Relaxed structures from a DFT study of gaseous SiCl3(Me-amd); name: trichloro(N,N'-dimethylacetamidinato)silane

They can include metastable forms and fragments. An ion may have rearranged or come apart. Learned potentials proposed many of the starting structures.

The neutral form of SiCl3(Me-amd) (4 C, 3 Cl, 9 H, 2 N and 1 Si atoms, singlet), relaxed in ωB97X-D3(BJ):
19
pbc="F F F"
Si -0.801 0.475 1.59
Cl -2.323 -0.869 1.984
Cl -1.848 2.228 2.124
Cl 0.654 0.585 3.055
C -0.688 2.103 -0.962
N -0.44 0.973 -0.095
C 0.23 -0.159 -0.426
C 0.832 -0.413 -1.766
N 0.216 -0.904 0.633
C 0.771 -2.207 0.877
H 0.252 2.562 -1.309
H -1.246 2.853 -0.39
H -1.292 1.818 -1.839
H 0.048 -0.361 -2.537
H 1.32 -1.393 -1.814
H 1.571 0.371 -1.991
H -0.033 -2.902 1.166
H 1.286 -2.608 -0.009
H 1.49 -2.15 1.71

The cation of SiCl3(Me-amd) (4 C, 3 Cl, 9 H, 2 N and 1 Si atoms, charge +1, doublet), relaxed in ωB97X-D3(BJ):
19
pbc="F F F"
Si -0.244 0.012 1.988
Cl -1.18 1.771 2.33
Cl 1.244 -0.003 3.388
Cl -1.226 -1.719 2.344
C 2.346 -0.031 0.408
N 0.903 -0.011 0.484
C 0.051 -0.003 -0.54
C 0.406 -0.013 -1.985
N -1.15 0.016 0.043
C -2.436 0.031 -0.576
H 2.71 -0.918 0.95
H 2.692 -0.043 -0.632
H 2.735 0.852 0.938
H -0.49 0.001 -2.615
H 1.022 0.867 -2.226
H 0.99 -0.916 -2.221
H -2.996 -0.842 -0.198
H -2.404 0.026 -1.673
H -2.972 0.923 -0.206

The anion of SiCl3(Me-amd) (4 C, 3 Cl, 9 H, 2 N and 1 Si atoms, charge -1, doublet), relaxed in ωB97X-D3(BJ):
19
pbc="F F F"
Si -0.913 0.26 1.381
Cl -2.391 -1.13 2.066
Cl -2.232 1.947 1.901
Cl 0.385 0.557 3.035
C -0.421 2.256 -0.796
N -0.411 0.985 -0.138
C 0.451 -0.083 -0.481
C 0.654 -0.495 -1.912
N 0.041 -0.999 0.499
C 0.845 -2.091 0.957
H 0.562 2.765 -0.73
H -1.171 2.899 -0.317
H -0.682 2.165 -1.868
H -0.305 -0.825 -2.37
H 1.364 -1.334 -1.977
H 1.055 0.334 -2.519
H 0.264 -2.681 1.684
H 1.125 -2.768 0.127
H 1.78 -1.763 1.458

The neutral form of SiCl2(Me-amd) (4 C, 2 Cl, 9 H, 2 N and 1 Si atoms, doublet), relaxed in ωB97X-D3(BJ):
18
pbc="F F F"
Si -1.339 1.287 -0.785
Cl -3.473 1.317 -0.638
Cl -0.848 3.055 0.199
C -1.769 -0.945 1.224
N -1.023 -0.12 0.304
C 0.278 -0.255 -0.024
C 1.175 -1.298 0.56
N 0.551 0.668 -0.902
C 1.806 1.035 -1.5
H -1.746 -2.009 0.934
H -1.39 -0.85 2.256
H -2.814 -0.61 1.21
H 2.181 -1.261 0.127
H 1.247 -1.15 1.649
H 0.744 -2.296 0.388
H 1.709 1.054 -2.597
H 2.612 0.332 -1.238
H 2.099 2.044 -1.166

The cation of SiCl2(Me-amd) (4 C, 2 Cl, 9 H, 2 N and 1 Si atoms, charge +1, singlet), relaxed in ωB97X-D3(BJ):
18
pbc="F F F"
Si -0.498 1.66 -0.661
Cl -2.383 2.168 -1.024
Cl 0.794 3.108 -1.079
C -0.278 0.906 2.286
N -0.208 0.775 0.838
C 0.095 -0.317 0.118
C 0.499 -1.636 0.659
N -0.028 0.034 -1.17
C 0.22 -0.77 -2.359
H 0.572 0.394 2.759
H -0.225 1.971 2.547
H -1.221 0.492 2.674
H 0.562 -2.394 -0.13
H 1.485 -1.535 1.142
H -0.218 -1.959 1.429
H -0.433 -1.655 -2.374
H 1.273 -1.081 -2.411
H -0.007 -0.16 -3.242

The anion of SiCl2(Me-amd) (4 C, 2 Cl, 9 H, 2 N and 1 Si atoms, charge -1, singlet), relaxed in ωB97X-D3(BJ):
18
pbc="F F F"
Si -2.12 0.038 1.838
Cl -1.381 -1.904 2.61
Cl -0.865 1.34 3.118
C -2.077 0.45 -0.859
N -1.203 0.138 0.269
C 0.122 -0.009 -0.075
C 1.123 -0.331 1.01
N 0.471 0.134 -1.311
C 1.868 -0.022 -1.652
H -1.774 1.39 -1.351
H -2.035 -0.341 -1.627
H -3.109 0.546 -0.489
H 1.647 -1.266 0.757
H 1.876 0.471 1.061
H 0.67 -0.443 1.996
H 1.996 0.139 -2.736
H 2.264 -1.032 -1.424
H 2.528 0.703 -1.134
